Relaxed point defects in WS2 (P63/mmc)

Each is one defect in a periodic cell, named by the atoms that it adds and removes. Nearby atoms may have rearranged, and its site needn't be the most stable one. Unless it was free, the lattice is the bulk crystal's, which may come from another functional.

Sb in place of one S atom (S75SbW38, charge -1), loosely relaxed in r2SCAN+rVV10:
114
Lattice="-11.0948 -8.2358 0 -12.6798 5.4905 0 -6.3399 0 -12.4916" pbc="T T T"
S -15.85 -7.322 -10.929
S -23.776 -4.577 -10.926
S -20.608 -4.575 -10.93
S -17.435 -4.576 -10.93
S -14.262 -4.574 -10.929
S -25.357 -1.832 -10.928
S -22.19 -1.83 -10.925
S -19.021 -1.828 -10.927
S -15.849 -1.827 -10.927
S -12.68 -1.831 -10.925
S -9.513 -1.833 -10.927
S -23.775 0.914 -10.924
S -20.606 0.914 -10.924
S -17.435 0.914 -10.924
S -14.265 0.914 -10.926
S -11.099 0.914 -10.929
S -7.926 0.914 -10.93
S -19.021 3.656 -10.929
S -15.848 3.657 -10.927
W -17.434 -6.406 -9.367
W -14.26 -6.404 -9.371
W -25.36 -3.661 -9.363
W -22.191 -3.66 -9.363
W -19.023 -3.658 -9.371
W -15.846 -3.658 -9.371
W -12.678 -3.66 -9.362
W -23.774 -0.915 -9.361
W -20.605 -0.915 -9.361
W -17.435 -0.916 -9.362
W -14.264 -0.914 -9.362
W -11.094 -0.914 -9.363
W -7.925 -0.92 -9.37
W -22.19 1.829 -9.361
W -19.02 1.828 -9.362
W -15.849 1.829 -9.362
W -12.681 1.83 -9.362
W -9.514 1.832 -9.371
W -17.434 4.57 -9.371
S -15.841 -7.327 -7.816
S -20.606 -4.576 -7.803
S -17.435 -4.566 -7.816
S -14.265 -4.576 -7.803
S -11.095 -4.576 -7.798
S -25.361 -1.831 -7.801
S -22.19 -1.831 -7.798
S -19.021 -1.832 -7.8
S -15.849 -1.832 -7.801
S -12.679 -1.831 -7.799
S -9.51 -1.831 -7.801
S -20.605 0.914 -7.798
S -17.435 0.913 -7.798
S -14.265 0.914 -7.798
S -11.095 0.916 -7.801
S -7.933 0.91 -7.815
S -19.02 3.658 -7.803
S -15.851 3.659 -7.801
S -12.681 3.66 -7.799
Sb -17.434 -6.403 -5.047
S -14.251 -6.405 -4.629
S -11.093 -6.404 -4.632
S -22.195 -3.657 -4.63
S -12.672 -3.656 -4.632
S -9.506 -3.661 -4.632
S -19.026 -3.649 -4.628
S -15.843 -3.649 -4.627
S -20.604 -0.917 -4.63
S -17.433 -0.919 -4.624
S -14.26 -0.914 -4.629
S -11.091 -0.912 -4.625
S -7.93 -0.927 -4.627
S -4.748 -0.929 -4.628
S -19.018 1.823 -4.63
S -15.849 1.827 -4.629
S -12.682 1.833 -4.629
S -9.523 1.831 -4.626
S -14.268 4.577 -4.626
W -12.671 -7.319 -3.062
W -20.615 -4.569 -3.068
W -14.253 -4.569 -3.07
W -11.09 -4.575 -3.069
W -7.925 -4.58 -3.068
W -17.434 -4.544 -3.066
W -22.192 -1.828 -3.068
W -19.024 -1.826 -3.06
W -15.841 -1.824 -3.06
W -12.675 -1.828 -3.067
W -9.512 -1.839 -3.062
W -6.34 -1.843 -3.068
W -17.434 0.909 -3.066
W -14.265 0.914 -3.067
W -11.105 0.917 -3.06
W -7.957 0.896 -3.064
W -4.727 0.898 -3.068
W -15.848 3.651 -3.061
W -12.685 3.663 -3.067
S -6.34 1.829 -1.558
S -14.254 -6.396 -1.505
S -11.09 -6.402 -1.505
S -22.195 -3.657 -1.506
S -19.033 -3.657 -1.502
S -15.834 -3.656 -1.503
S -12.672 -3.658 -1.506
S -9.507 -3.666 -1.504
S -6.339 -3.667 -1.505
S -20.609 -0.914 -1.503
S -17.433 -0.916 -1.502
S -14.256 -0.912 -1.503
S -11.093 -0.915 -1.503
S -7.921 -0.931 -1.501
S -4.758 -0.93 -1.502
S -15.849 1.823 -1.503
S -12.685 1.835 -1.503
S -9.522 1.84 -1.502
S -14.265 4.576 -1.503

Sb in place of one S atom (S75SbW38, atomic moments summing to 0.9 μB), loosely relaxed in r2SCAN+rVV10:
114
Lattice="-11.0948 -8.2358 0 -12.6798 5.4905 0 -6.3399 0 -12.4916" pbc="T T T"
S -15.85 -7.321 -10.93
S -23.776 -4.576 -10.927
S -20.608 -4.574 -10.93
S -17.436 -4.574 -10.93
S -14.262 -4.573 -10.929
S -25.357 -1.831 -10.928
S -22.19 -1.829 -10.925
S -19.022 -1.827 -10.927
S -15.85 -1.826 -10.927
S -12.68 -1.829 -10.924
S -9.513 -1.831 -10.926
S -23.775 0.915 -10.924
S -20.607 0.915 -10.924
S -17.435 0.915 -10.924
S -14.266 0.915 -10.926
S -11.099 0.915 -10.928
S -7.927 0.915 -10.931
S -19.021 3.658 -10.929
S -15.848 3.658 -10.927
W -17.435 -6.404 -9.369
W -14.26 -6.403 -9.371
W -25.36 -3.66 -9.365
W -22.192 -3.659 -9.365
W -19.024 -3.657 -9.371
W -15.846 -3.656 -9.371
W -12.678 -3.659 -9.363
W -23.774 -0.914 -9.363
W -20.606 -0.914 -9.363
W -17.435 -0.915 -9.363
W -14.264 -0.913 -9.363
W -11.095 -0.914 -9.364
W -7.926 -0.917 -9.37
W -22.191 1.831 -9.362
W -19.02 1.829 -9.364
W -15.85 1.83 -9.363
W -12.681 1.831 -9.364
W -9.514 1.833 -9.371
W -17.434 4.572 -9.371
S -15.844 -7.325 -7.818
S -20.607 -4.575 -7.805
S -17.436 -4.567 -7.818
S -14.266 -4.575 -7.804
S -11.097 -4.576 -7.8
S -25.362 -1.83 -7.803
S -22.192 -1.831 -7.8
S -19.022 -1.831 -7.802
S -15.851 -1.831 -7.803
S -12.681 -1.83 -7.801
S -9.511 -1.83 -7.802
S -20.607 0.915 -7.8
S -17.436 0.914 -7.801
S -14.266 0.915 -7.8
S -11.097 0.916 -7.803
S -7.932 0.912 -7.817
S -19.021 3.659 -7.805
S -15.852 3.66 -7.803
S -12.682 3.661 -7.801
Sb -17.432 -6.402 -5.046
S -14.251 -6.406 -4.622
S -11.094 -6.404 -4.625
S -22.196 -3.656 -4.623
S -12.672 -3.656 -4.624
S -9.506 -3.662 -4.625
S -19.029 -3.646 -4.623
S -15.842 -3.648 -4.621
S -20.605 -0.916 -4.623
S -17.433 -0.92 -4.618
S -14.26 -0.914 -4.622
S -11.09 -0.912 -4.618
S -7.928 -0.929 -4.621
S -4.747 -0.934 -4.624
S -19.018 1.821 -4.623
S -15.849 1.825 -4.622
S -12.682 1.833 -4.621
S -9.523 1.833 -4.619
S -14.269 4.576 -4.619
W -12.673 -7.32 -3.057
W -20.616 -4.568 -3.064
W -14.254 -4.57 -3.067
W -11.09 -4.576 -3.064
W -7.926 -4.58 -3.062
W -17.439 -4.549 -3.067
W -22.194 -1.828 -3.063
W -19.026 -1.826 -3.055
W -15.842 -1.825 -3.055
W -12.675 -1.828 -3.062
W -9.513 -1.84 -3.057
W -6.339 -1.846 -3.064
W -17.434 0.906 -3.062
W -14.264 0.914 -3.062
W -11.105 0.916 -3.056
W -7.962 0.892 -3.059
W -4.731 0.893 -3.068
W -15.848 3.648 -3.056
W -12.687 3.663 -3.062
S -6.342 1.826 -1.562
S -14.257 -6.398 -1.506
S -11.092 -6.402 -1.502
S -22.197 -3.658 -1.503
S -19.033 -3.658 -1.501
S -15.838 -3.658 -1.505
S -12.674 -3.659 -1.505
S -9.508 -3.666 -1.501
S -6.34 -3.669 -1.503
S -20.61 -0.915 -1.501
S -17.434 -0.917 -1.5
S -14.257 -0.913 -1.501
S -11.093 -0.915 -1.501
S -7.921 -0.934 -1.499
S -4.759 -0.932 -1.501
S -15.85 1.821 -1.5
S -12.686 1.834 -1.501
S -9.523 1.84 -1.5
S -14.267 4.575 -1.501
